Relaxed structures: amorphous SiO2/HfO2 with an oxide layer of 75% Sc and 25% Te

Each slab has the added oxide between SiO2 below and HfO2 above. Learned potentials melted, quenched and relaxed it. DFT then relaxed only its middle, for up to 12 steps.

A slab (Hf24O109Sc6Si24Te2), relaxed in r2SCAN:
165
Lattice="10.5 0 0 0 10.5 0 0 0 29" pbc="T T F"
O 1.498 8.148 5.176
O 4.139 8.991 5.305
O 9.318 9.075 5.277
O 6.758 9.815 5.545
O 3.448 6.298 5.595
Si 2.994 7.885 5.778
Si 0.307 8.926 5.967
O 0.81 10.486 6.07
Si 5.265 9.789 6.231
Si 8.231 9.89 6.203
O 5.073 0.924 6.406
O 8.931 0.849 6.595
O 4.364 3.748 6.636
O 0.397 2.699 6.848
Si 3.603 5.219 6.856
Si 0.012 1.104 6.958
Si 4.455 2.186 7.243
O 2.082 4.79 7.287
O 2.952 1.601 7.441
O 2.825 8.132 7.386
O 10.45 8.149 7.385
O 5.263 8.869 7.609
O 8.076 9.159 7.636
Si 1.056 3.74 7.956
O 4.382 6.175 7.964
O 8.307 6.559 8.056
Si 4.171 7.804 8.245
Si 9.045 8.014 8.214
O 0.596 0.721 8.456
O 5.297 2.321 8.642
Si 2.056 1.378 8.774
O 6.665 4.502 8.757
O 10.365 4.466 8.763
O 1.803 2.943 9.158
Si 7.588 5.737 9.267
Si 6.037 3.295 9.685
O 4.13 8.204 9.785
O 9.047 8.306 9.83
O 2.633 0.64 10.049
O 6.845 6.871 10.15
Si 9.994 4.362 10.313
O 8.576 5.122 10.413
O 7.164 2.449 10.544
O 6.563 9.339 10.527
O 4.982 3.919 10.726
Si 7.685 8.184 10.727
O 9.763 2.824 10.791
Si 5.05 8.878 10.959
O 0.564 5.158 11.175
Si 8.463 2.155 11.463
Si 2.731 0.07 11.57
O 4.313 10.157 11.586
O 1.722 9.257 11.654
O 8.752 0.643 12.063
O 5.162 7.785 12.108
Si 4.35 4.029 12.223
O 2.738 4.122 12.181
O 8.061 7.972 12.3
Si 1.534 5.157 12.456
O 2.17 6.686 12.517
O 2.542 1.018 12.828
Si 1.692 8.236 12.909
O 8.326 2.72 13.046
O 4.879 5.356 12.967
O 4.843 2.721 13.067
Te 7.348 6.412 13.296
O 0.25 8.154 13.647
Si 8.771 1.129 13.668
O 0.666 4.794 13.749
Hf 4.287 7.177 13.778
O 2.915 8.638 13.869
Sc 6.485 2.852 14.211
Sc 3.787 1.14 14.39
O 10.107 0.954 14.506
O 6.217 7.323 14.491
O 7.443 0.891 14.556
O 6.914 4.723 14.688
O 8.7 6.728 14.745
Si 10.058 7.707 15.047
O 3.269 6.054 15.137
O 4.667 9.968 15.458
O 5.336 2.053 15.555
Hf 0.47 4.723 15.717
O 2.528 0.895 15.899
O 0.442 6.683 15.926
O 9.626 8.985 15.918
O 2.07 3.586 16.062
Hf 0.591 0.271 16.183
O 9.113 4.133 16.163
Te 4.079 4.716 16.154
Sc 6.382 0.574 16.355
Hf 7.498 5.555 16.428
O 1.971 9.24 16.544
Si 3.529 9.86 16.667
O 5.524 5.823 16.807
O 0.254 1.901 17.436
O 7.691 1.629 17.585
O 3.896 8.465 17.607
O 3.064 5.236 17.667
O 4.252 0.387 17.802
O 7.137 9.657 17.819
O 7.378 4.312 17.989
O 0.371 4.452 17.997
O 7.685 6.954 18.027
O 0.119 9.909 17.997
Hf 1.993 3.133 18.112
Hf 9.015 3.06 18.118
Sc 9.027 8.609 18.075
Sc 1.84 8.291 18.464
Sc 5.649 8.351 18.484
O 3.908 3.063 18.666
O 10.442 7.327 18.703
Hf 7.382 0.505 19.498
O 1.991 1.592 19.458
O 5.412 6.704 19.536
Hf 0.333 0.494 19.637
Hf 4.12 1.174 19.62
Hf 3.888 5.274 19.561
Hf 7.128 5.53 19.593
Hf 0.505 5.688 19.617
O 2.312 6.701 19.608
O 9.164 1.746 19.703
O 5.932 1.75 19.864
O 9.075 4.605 19.936
O 2.022 4.236 20.024
O 1.877 9.54 20.01
O 5.651 9.646 20.014
O 8.988 9.576 19.969
O 5.643 4.334 20.117
O 0.339 0.269 21.682
O 3.824 0.262 21.676
O 7.344 0.264 21.681
O 0.34 5.518 21.677
O 3.84 5.514 21.68
O 7.322 5.517 21.681
O 0.334 2.995 21.879
O 3.833 2.985 21.863
O 7.328 2.991 21.869
O 0.339 8.241 21.869
O 3.837 8.237 21.871
O 7.34 8.241 21.879
Hf 2.087 4.108 22.16
Hf 5.579 4.111 22.164
Hf 9.081 4.106 22.162
Hf 2.088 9.359 22.162
Hf 5.587 9.352 22.16
Hf 9.091 9.36 22.168
Hf 0.335 1.522 23.265
Hf 3.831 1.521 23.257
Hf 7.332 1.524 23.26
Hf 0.339 6.775 23.259
Hf 3.836 6.771 23.264
Hf 7.335 6.77 23.265
O 2.083 0.231 23.637
O 5.581 0.23 23.624
O 9.089 0.232 23.639
O 2.088 5.481 23.631
O 5.581 5.479 23.642
O 9.084 5.481 23.628
O 2.088 2.673 23.688
O 5.579 2.671 23.688
O 9.077 2.672 23.687
O 2.086 7.923 23.689
O 5.585 7.921 23.691
O 9.091 7.921 23.691

A slab (Hf24O109Sc6Si24Te2), relaxed in r2SCAN:
165
Lattice="10.5 0 0 0 10.5 0 0 0 29" pbc="T T F"
O 9.98 6.447 5.202
O 8.835 9.25 5.223
O 1.002 4.284 5.549
O 8.344 1.584 5.63
Si 9.176 7.733 5.841
O 8.813 4.104 5.944
O 4.013 0.08 6.004
O 3.7 4.014 5.966
Si 10.143 5.045 6.043
O 7.734 7.048 6.033
O 5.351 8.254 5.997
O 2.123 1.965 6.069
Si 8.335 0.041 6.152
O 6.27 3.27 6.214
Si 2.203 3.553 6.374
O 1.362 9.98 6.428
Si 7.845 2.907 6.465
O 6.756 10.362 6.491
O 5.545 5.747 6.584
Si 5.262 9.753 6.62
Si 2.582 0.539 6.657
Si 6.294 7.138 6.714
Si 5.084 4.227 6.782
O 10.095 8.07 7.138
O 9.394 0.018 7.407
Si 0.196 9.522 7.493
O 10.331 5.324 7.645
O 1.98 3.914 7.962
O 7.871 2.614 8.08
O 4.989 9.603 8.207
O 2.798 0.661 8.256
O 6.611 7.559 8.261
O 4.756 4.007 8.352
Si 0.583 4.335 8.692
O 10.26 2.956 8.865
O 0.914 9.46 8.942
Si 5.259 8.28 9.118
O 3.603 7.916 9.305
Si 8.773 2.646 9.377
Si 2.798 1.095 9.798
Si 2.294 8.871 9.841
O 3.744 2.355 10.019
Si 4.66 3.678 9.964
O 0.19 5.226 10.027
O 8.622 1.286 10.179
O 8.348 3.92 10.262
O 1.413 1.515 10.513
O 8.198 6.485 10.468
O 3.132 10.151 10.456
O 5.998 8.208 10.571
O 4.102 5.061 10.657
Si 9.19 5.2 10.718
O 5.846 3.229 11.042
O 1.607 8.152 11.109
O 9.634 9.788 11.272
Si 7.021 7.215 11.388
Si 8.974 0.732 11.654
O 1.31 3.684 11.948
Si 1.217 2.074 12.021
Te 9.863 8.094 12.017
O 6.121 6.07 12.068
Si 4.58 5.529 12.167
O 9.48 5.046 12.305
O 10.158 1.683 12.353
O 7.918 8.033 12.493
O 7.871 0.905 12.748
O 4.754 1.512 12.736
Si 5.546 2.908 12.652
Si 0.443 4.641 12.962
O 3.736 6.615 12.984
Sc 2.368 8.125 13.024
O 2.197 1.453 13.116
O 4.53 4.169 13.082
O 1.226 5.993 13.24
O 3.46 9.692 13.463
O 0.208 8.681 13.57
Si 3.611 0.807 13.658
O 6.704 3.057 13.775
Sc 8.707 2.356 13.998
O 0.125 3.639 14.195
Sc 2.628 5.86 14.81
O 2.332 7.838 15.062
O 3.923 0.918 15.222
O 8.501 3.991 15.495
O 8.769 1.241 15.568
O 5.66 8.902 15.578
Sc 3.621 9.416 15.749
Sc 6.651 3.68 15.831
Te 7.123 7.775 15.798
Sc 0.323 8.716 15.751
O 0.929 5.709 15.919
O 8.677 8.811 16.028
O 1.6 10.124 16.163
Hf 10.421 3.958 16.279
O 6.023 5.362 16.43
O 3.422 5.563 16.546
O 1.135 2.464 16.654
Hf 8.61 1.074 17.478
O 6.696 2.403 17.574
O 0.445 7.91 17.588
Hf 1.887 0.947 17.66
O 9.318 2.945 17.748
O 6.609 7.55 17.677
O 3.764 10.239 17.661
Hf 1.791 6.324 17.75
O 3.476 7.724 17.755
O 3.62 2.207 17.927
Hf 4.892 6.128 17.925
O 10.22 0.116 18.162
O 0.456 4.876 18.219
O 7.102 10.346 18.157
Hf 5.272 0.946 18.308
O 3.055 5.315 18.999
O 5.429 4.585 19.102
Hf 0.126 8.903 19.32
Hf 3.521 3.486 19.444
Hf 7.106 3.52 19.445
Hf 6.819 8.715 19.384
Hf 3.45 8.892 19.392
O 1.848 10.137 19.395
Hf 10.179 3.561 19.46
O 1.625 2.555 19.743
O 8.566 4.754 19.707
O 8.729 8.179 19.739
O 5.17 10.006 19.746
O 5.194 7.42 19.812
O 1.679 7.553 19.826
O 8.589 2.068 19.908
O 5.262 2.196 19.919
O 3.427 3.406 21.526
O 6.932 3.411 21.529
O 10.429 3.408 21.523
O 3.443 8.66 21.534
O 6.938 8.662 21.539
O 10.434 8.657 21.535
O 3.434 0.884 21.724
O 6.934 0.887 21.73
O 10.434 0.883 21.717
O 3.434 6.137 21.721
O 6.933 6.138 21.728
O 10.434 6.136 21.722
Hf 1.683 2.002 22.008
Hf 5.183 2.002 22.015
Hf 8.685 2.002 22.011
Hf 1.684 7.253 22.016
Hf 5.185 7.254 22.02
Hf 8.685 7.256 22.021
Hf 3.43 4.667 23.108
Hf 6.932 4.667 23.113
Hf 10.431 4.666 23.106
Hf 3.435 9.918 23.115
Hf 6.935 9.92 23.12
Hf 10.436 9.92 23.113
O 1.682 0.57 23.539
O 5.182 0.57 23.544
O 8.689 0.571 23.541
O 1.68 3.377 23.476
O 5.181 3.377 23.482
O 8.683 3.378 23.48
O 1.682 5.816 23.537
O 5.179 5.816 23.544
O 8.684 5.817 23.541
O 1.687 8.628 23.485
O 5.186 8.63 23.49
O 8.686 8.629 23.493

A slab (Hf24O109Sc6Si24Te2), relaxed in r2SCAN:
165
Lattice="10.5 0 0 0 10.5 0 0 0 29" pbc="T T F"
O 6.786 10.088 5.199
O 1.712 0.873 5.328
O 9.535 0.22 5.404
O 4.285 0.281 5.393
O 4.627 8.132 5.459
O 4.343 5.45 5.706
O 7.779 2.079 5.759
O 3.583 2.873 5.751
O 2.183 6.984 5.774
Si 5.308 9.598 5.81
Si 8.001 0.454 5.937
Si 3.167 1.306 5.96
Si 0.483 0.132 6.139
O 9.868 6.897 6.083
Si 3.774 6.914 6.17
O 8.024 4.979 6.35
O 0.832 9.074 6.413
Si 4.42 4.039 6.534
Si 0.841 7.464 6.562
Si 7.532 3.424 6.682
O 5.934 3.531 6.741
Si 8.569 6.41 6.973
O 7.524 7.674 7.215
O 5.565 9.463 7.407
O 7.997 10.326 7.466
O 0.487 0.898 7.586
O 3.092 1.121 7.565
O 3.866 6.94 7.815
O 8.294 2.97 8.034
O 3.903 4.361 8.048
Si 7.041 9.083 7.968
O 1.005 6.893 8.086
Si 1.804 0.98 8.531
O 9.058 6.115 8.483
Si 3.947 5.738 8.921
Si 10.202 7.133 9.109
O 9.636 8.672 9.486
O 2.163 10.158 9.476
Si 8.324 2.551 9.59
O 7.138 9.14 9.555
O 8.563 0.923 9.808
O 5.304 5.449 9.829
O 1.472 1.854 9.884
O 6.919 3.225 10.048
O 2.799 5.916 10.049
Si 8.527 9.817 10.105
O 9.507 3.322 10.35
O 0.321 6.693 10.524
Si 6.285 4.538 10.784
Si 1.697 0.483 10.852
Si 1.622 5.848 11.144
O 7.389 5.591 11.325
O 1.171 4.345 11.427
O 0.507 10.138 11.489
O 8.372 9.647 11.714
Si 10.251 3.595 11.763
O 2.805 0.803 11.988
O 5.594 3.742 12.044
Sc 0.18 8.304 12.14
O 7.058 1.34 12.373
O 1.765 6.76 12.478
O 10.494 2.269 12.597
O 9.176 7.202 12.634
O 9.376 4.604 12.688
Si 8.307 5.847 12.665
Si 7.87 0.062 12.955
Si 6.034 2.5 13.001
Si 3.214 1.142 13.513
O 4.682 1.796 13.501
O 9.238 0.154 13.919
O 7.391 5.851 13.973
O 0.969 8.601 14.027
O 6.971 9.849 14.157
O 2.22 2.192 14.289
O 6.842 3.044 14.251
Sc 0.049 1.751 14.466
O 3.265 10.328 14.466
Te 1.192 6.78 14.681
O 2.974 7.168 15.109
O 9.059 2.424 15.521
Si 7.49 2.76 15.7
O 8.409 8.057 15.683
Hf 2.03 9.484 15.722
Te 8.241 9.882 15.655
Sc 7.3 6.317 15.809
O 0.851 0.51 16.048
Sc 3.038 3.073 15.997
O 4.551 4.259 16.088
O 1.837 4.543 16.349
O 0.822 7.847 16.309
O 6.664 1.503 16.4
O 7.338 4.248 16.418
O 5.604 7.188 16.524
Sc 3.893 5.981 16.555
O 2.643 2.091 17.78
O 2.332 9.543 17.822
O 7.524 6.27 18.044
O 2.425 6.451 18.044
O 7.51 9.612 18.015
O 5.043 9.752 18.041
O 10.273 6.161 18.081
O 10.241 9.611 18.105
Hf 0.883 0.855 18.233
O 0.08 2.688 18.163
Sc 0.968 4.547 18.212
Hf 6.507 4.32 18.271
Hf 6.174 7.992 18.346
Hf 6.248 0.968 18.442
O 7.71 2.589 18.387
Hf 0.829 7.869 18.392
O 5.163 2.849 18.609
O 4.926 5.599 18.572
Hf 3.6 9.658 19.526
Hf 3.473 2.445 19.587
Hf 8.866 6.161 19.628
Hf 8.826 9.635 19.638
Hf 9.13 2.7 19.706
Hf 3.471 6.268 19.704
O 4.691 7.926 19.741
O 9.993 0.861 19.829
O 4.687 0.83 19.909
O 2.484 4.339 19.889
O 10.042 4.481 19.918
O 9.945 7.886 19.93
O 2.138 0.815 19.979
O 7.399 0.716 20.105
O 7.41 4.518 20.082
O 7.406 7.916 20.066
O 2.154 7.966 20.078
O 3.324 2.635 21.75
O 8.575 2.631 21.746
O 3.325 6.133 21.748
O 8.574 6.129 21.747
O 3.324 9.632 21.749
O 8.574 9.629 21.747
O 0.796 2.631 21.945
O 6.047 2.63 21.944
O 0.797 6.132 21.944
O 6.045 6.13 21.942
O 0.796 9.633 21.944
O 6.045 9.63 21.942
Hf 1.909 0.882 22.233
Hf 7.159 0.88 22.229
Hf 1.909 4.383 22.233
Hf 7.16 4.38 22.229
Hf 1.91 7.882 22.232
Hf 7.159 7.881 22.229
Hf 4.574 2.631 23.334
Hf 9.822 2.63 23.333
Hf 4.573 6.13 23.333
Hf 9.821 6.13 23.332
Hf 4.573 9.63 23.334
Hf 9.823 9.629 23.333
O 3.275 0.884 23.707
O 8.524 0.883 23.704
O 3.275 4.387 23.709
O 8.525 4.382 23.705
O 3.276 7.883 23.708
O 8.525 7.881 23.704
O 0.467 0.88 23.757
O 5.718 0.88 23.755
O 0.466 4.381 23.755
O 5.718 4.379 23.755
O 0.467 7.881 23.756
O 5.718 7.88 23.753

A slab (Hf24O109Sc6Si24Te2), relaxed in r2SCAN:
165
Lattice="10.5 0 0 0 10.5 0 0 0 29" pbc="T T F"
O 10.209 9.089 5.296
O 7.659 10.104 5.287
O 9.969 1.146 5.384
O 5.818 1.536 5.401
O 5.078 9.391 5.361
O 4.571 6.675 5.477
O 2.568 8.235 5.496
O 1.618 2.688 5.647
O 4.926 4.071 5.848
Si 9.177 10.267 5.817
Si 6.171 0 5.862
O 2.42 5.132 5.888
O 7.561 3.459 6.036
Si 4.148 8.184 5.951
Si 1.2 8.951 6.01
O 1.77 10.483 6.022
Si 0.911 1.338 6.153
Si 6.017 2.934 6.24
Si 4.015 5.354 6.265
Si 1.333 4.062 6.481
O 10.188 4.301 6.488
Si 8.727 3.839 7.125
O 0.701 8.116 7.314
O 6.209 0.022 7.492
O 9.097 10.41 7.457
O 4.386 8.223 7.573
O 0.667 1.459 7.752
O 5.759 2.565 7.811
O 4.184 5.686 7.874
O 1.819 3.884 8.003
O 8.077 5.046 7.986
O 8.884 2.545 8.098
Si 9.695 1.157 8.342
Si 5.887 1.155 8.602
Si 4.749 7.035 8.634
O 6.361 6.863 8.844
Si 0.97 7.788 8.849
O 1.41 6.242 9.034
O 4.436 1.063 9.309
Si 7.253 5.551 9.308
Si 1.541 4.664 9.413
O 2.087 8.746 9.497
O 10.03 8 9.58
O 7.016 1.209 9.741
O 9.846 0.718 9.87
O 0.061 4.086 9.882
O 6.303 4.455 10.052
O 4.234 7.473 10.091
O 1.974 0.669 10.338
O 8.334 6.122 10.423
O 2.564 4.406 10.642
Si 3.554 0.906 10.656
Si 3.173 8.551 10.695
Si 9.332 7.322 10.865
Si 0.519 0.667 10.984
O 8.558 2.893 11.114
O 3.992 9.896 11.139
Si 7.524 1.66 11.195
Si 10.038 3.456 11.277
Sc 5.107 3.81 11.472
O 3.692 2.197 11.62
O 8.346 8.406 11.63
O 0.498 2.135 11.708
O 0.096 6.853 11.815
O 8.035 0.306 11.937
O 2.526 8.005 12.027
O 0.085 9.963 11.987
O 5.022 5.841 12.111
O 6.37 2.176 12.232
Sc 1.924 3.699 12.498
O 0.031 4.334 12.504
Sc 6.351 7.428 12.562
Si 9.111 9.579 12.687
O 2.491 5.869 13.318
Te 1.144 7.378 13.345
O 7.523 6.202 13.384
Si 4.137 5.876 13.484
O 6.259 9.261 13.571
O 4.22 4.177 13.701
Sc 6.941 0.655 13.77
O 9.484 8.288 13.761
O 8.971 0.142 14.02
O 4.867 7.077 14.297
O 1.814 3.54 14.532
O 0.167 6.099 14.585
Hf 8.696 6.566 14.824
Si 3.393 3.433 15.002
O 1.225 0.647 15.079
O 3.74 1.888 15.183
Hf 5.675 8.955 15.523
O 6.608 0.3 15.664
Te 10.229 10.18 15.67
Sc 0.306 4.379 15.843
O 7.529 7.827 15.91
O 3.914 9.646 16.017
O 8.786 4.84 16.068
O 3.603 4.492 16.186
O 9.209 1.025 16.447
Hf 2.759 0.649 16.552
O 0.865 2.979 17.253
O 1.192 5.565 17.294
O 1.105 9.977 17.339
O 6.254 2.479 17.549
Hf 7.508 0.752 17.634
O 6.218 9.261 17.577
O 3.317 2.257 17.75
O 6.755 5.951 17.755
Hf 2.542 4.081 17.874
Hf 7.758 4.063 17.951
Hf 7.739 7.826 17.959
O 9.628 7.379 18.155
O 8.719 9.711 18.439
O 8.598 2.245 18.5
O 3.921 0.307 18.829
O 4.162 7.485 18.846
O 9.354 4.623 18.943
Hf 4.947 2.203 19.058
Sc 10.472 2.588 19.107
O 4.144 4.275 19.099
Hf 0.295 6.014 19.051
Hf 0.173 9.457 19.061
Hf 5.321 5.913 19.198
Hf 4.999 9.254 19.216
O 6.41 0.67 19.524
O 0.859 0.748 19.625
O 1.38 4.229 19.623
O 6.618 4.184 19.639
O 1.212 7.787 19.646
O 6.643 7.703 19.674
O 0.057 2.455 21.258
O 5.307 2.457 21.262
O 0.062 5.958 21.26
O 5.31 5.955 21.261
O 0.06 9.46 21.261
O 5.31 9.458 21.262
O 2.585 2.457 21.46
O 7.836 2.456 21.457
O 2.589 5.955 21.458
O 7.838 5.956 21.455
O 2.588 9.457 21.458
O 7.837 9.456 21.465
Hf 1.474 0.705 21.743
Hf 6.725 0.706 21.747
Hf 1.475 4.206 21.745
Hf 6.724 4.206 21.744
Hf 1.477 7.706 21.744
Hf 6.726 7.706 21.746
Hf 4.06 2.456 22.849
Hf 9.312 2.455 22.845
Hf 4.062 5.955 22.848
Hf 9.311 5.955 22.846
Hf 4.062 9.456 22.847
Hf 9.314 9.455 22.849
O 0.11 0.707 23.218
O 5.358 0.708 23.22
O 0.107 4.206 23.215
O 5.357 4.205 23.218
O 0.109 7.707 23.216
O 5.359 7.704 23.218
O 2.917 0.706 23.271
O 8.168 0.708 23.273
O 2.916 4.207 23.273
O 8.166 4.206 23.268
O 2.918 7.707 23.27
O 8.168 7.703 23.272

A slab (Hf24O109Sc6Si24Te2), relaxed in r2SCAN:
165
Lattice="10.5 0 0 0 10.5 0 0 0 29" pbc="T T F"
O 7.376 3.233 5.005
O 6.539 0.26 5.413
Si 7.037 1.801 5.79
O 9.09 5.178 5.905
Si 7.638 4.477 6.046
O 6.461 5.6 5.959
O 8.537 1.467 6.318
O 4.227 7.091 6.419
O 10.352 9.984 6.375
O 5.668 2.308 6.53
O 6.605 8.215 6.478
O 0.634 2.072 6.598
O 10.481 7.232 6.633
Si 6.073 9.755 6.63
Si 5.798 6.813 6.788
O 4.453 9.65 6.767
Si 9.944 0.983 6.905
O 2.06 8.692 6.9
O 3.15 3.108 6.995
O 0.946 4.693 7.007
Si 10.15 5.696 7.031
Si 3.575 8.362 7.237
Si 0.469 8.68 7.15
Si 1.544 3.213 7.336
O 7.687 3.846 7.544
Si 4.573 2.698 7.656
O 6.627 10.364 8.045
O 5.784 6.479 8.395
O 9.738 0.863 8.505
O 9.519 5.755 8.524
O 4.537 1.378 8.612
O 5.279 3.87 8.57
O 0.088 8.867 8.732
O 3.736 7.984 8.826
O 1.504 2.949 8.924
Si 6.876 3.673 8.928
Si 5.978 0.838 9.177
O 6.977 2.111 9.376
Si 4.489 6.643 9.457
Si 10.292 10.349 9.63
O 3.42 5.427 9.934
O 7.598 4.669 9.966
Si 9.209 5.012 9.971
O 9.892 3.538 10.224
Si 0.788 2.696 10.308
O 0.707 1.036 10.472
O 5.844 0.081 10.573
O 9.304 9.877 10.808
O 5.151 6.984 10.868
O 9.634 5.999 11.179
O 1.776 3.54 11.312
Si 3.151 4.437 11.264
O 4.333 3.315 11.387
O 7.437 7.075 11.903
Si 6.205 0.598 12.048
Si 6.001 6.424 12.12
O 6.521 2.176 12.192
O 6.202 4.828 12.341
Si 9.052 9.715 12.408
Si 8.893 6.684 12.484
Si 5.475 3.393 12.561
O 3.269 5.324 12.626
O 7.461 10.189 12.623
O 9.495 8.198 12.795
O 5.011 0.182 13.052
O 9.849 0.289 13.323
O 5.268 7.022 13.418
Te 3.535 8.391 13.449
O 8.819 5.626 13.693
O 2.312 9.898 13.88
O 4.925 3.221 14.049
Te 2.946 1.196 14.066
Si 3.02 5.527 14.27
O 2.409 7.089 14.258
Sc 6.216 9.879 14.534
Si 10.144 1.146 14.68
O 1.206 1.709 14.689
O 9.501 2.638 14.734
O 2.033 4.362 14.711
O 7.358 8.323 14.653
O 4.528 8.757 15.031
Hf 8.47 4.34 15.241
O 4.185 5.62 15.426
Sc 5.959 7.117 15.442
O 7.231 0.222 15.845
O 3.611 1.006 15.77
O 6.843 5.401 15.931
O 10.007 0.252 15.996
O 7.087 2.918 16.009
Sc 5.339 3.835 16
Sc 0.956 3.516 16.073
Sc 8.533 8.965 16.245
O 10.013 4.862 16.277
O 9.795 7.655 16.939
O 6.981 7.837 17.13
Hf 6.978 1.41 17.429
O 5.001 2.353 17.495
O 1.479 2.179 17.577
O 8.881 2.323 17.735
O 1.662 4.708 17.706
Hf 3.417 0.837 17.93
O 5.148 4.796 17.898
Hf 10.496 6.187 18.032
O 1.634 10.186 17.965
O 8.557 10.185 18.013
O 5.205 10.378 17.954
Hf 10.338 0.862 18.128
Sc 3.362 5.906 18.126
O 8.545 5.281 18.291
Hf 6.701 6.165 18.312
O 1.883 7.22 18.347
O 4.752 7.287 18.461
O 6.895 2.371 19.327
Hf 1.606 3.427 19.396
Hf 5.13 3.4 19.417
Hf 8.673 3.554 19.412
Hf 1.476 8.818 19.436
Hf 5.316 8.965 19.411
O 3.359 2.179 19.466
Hf 8.562 8.819 19.526
O 10.196 7.591 19.569
O 10.422 2.282 19.664
O 7.011 7.548 19.727
O 0.012 4.808 19.833
O 3.397 9.779 19.801
O 3.342 4.789 19.851
O 10.361 10.119 19.876
O 6.735 4.791 19.952
O 6.924 10.079 19.999
O 1.636 3.645 21.562
O 5.13 3.646 21.561
O 8.633 3.65 21.556
O 1.63 8.896 21.558
O 5.139 8.897 21.557
O 8.629 8.898 21.559
O 8.633 0.926 21.743
O 1.632 0.921 21.759
O 5.135 0.921 21.752
O 1.635 6.171 21.754
O 5.133 6.173 21.75
O 8.632 6.173 21.751
Hf 3.383 5.056 22.046
Hf 6.882 5.058 22.041
Hf 10.382 5.059 22.041
Hf 3.382 10.308 22.041
Hf 6.885 10.306 22.041
Hf 10.38 10.308 22.042
Hf 1.633 2.394 23.146
Hf 5.135 2.39 23.143
Hf 8.633 2.392 23.138
Hf 1.633 7.642 23.142
Hf 5.134 7.642 23.141
Hf 8.632 7.643 23.143
O 3.382 3.684 23.52
O 6.881 3.683 23.512
O 10.381 3.686 23.513
O 3.383 8.935 23.51
O 6.882 8.934 23.517
O 10.378 8.935 23.514
O 3.384 1.243 23.569
O 6.887 1.241 23.566
O 10.378 1.244 23.569
O 3.384 6.494 23.569
O 6.881 6.492 23.568
O 10.383 6.494 23.567
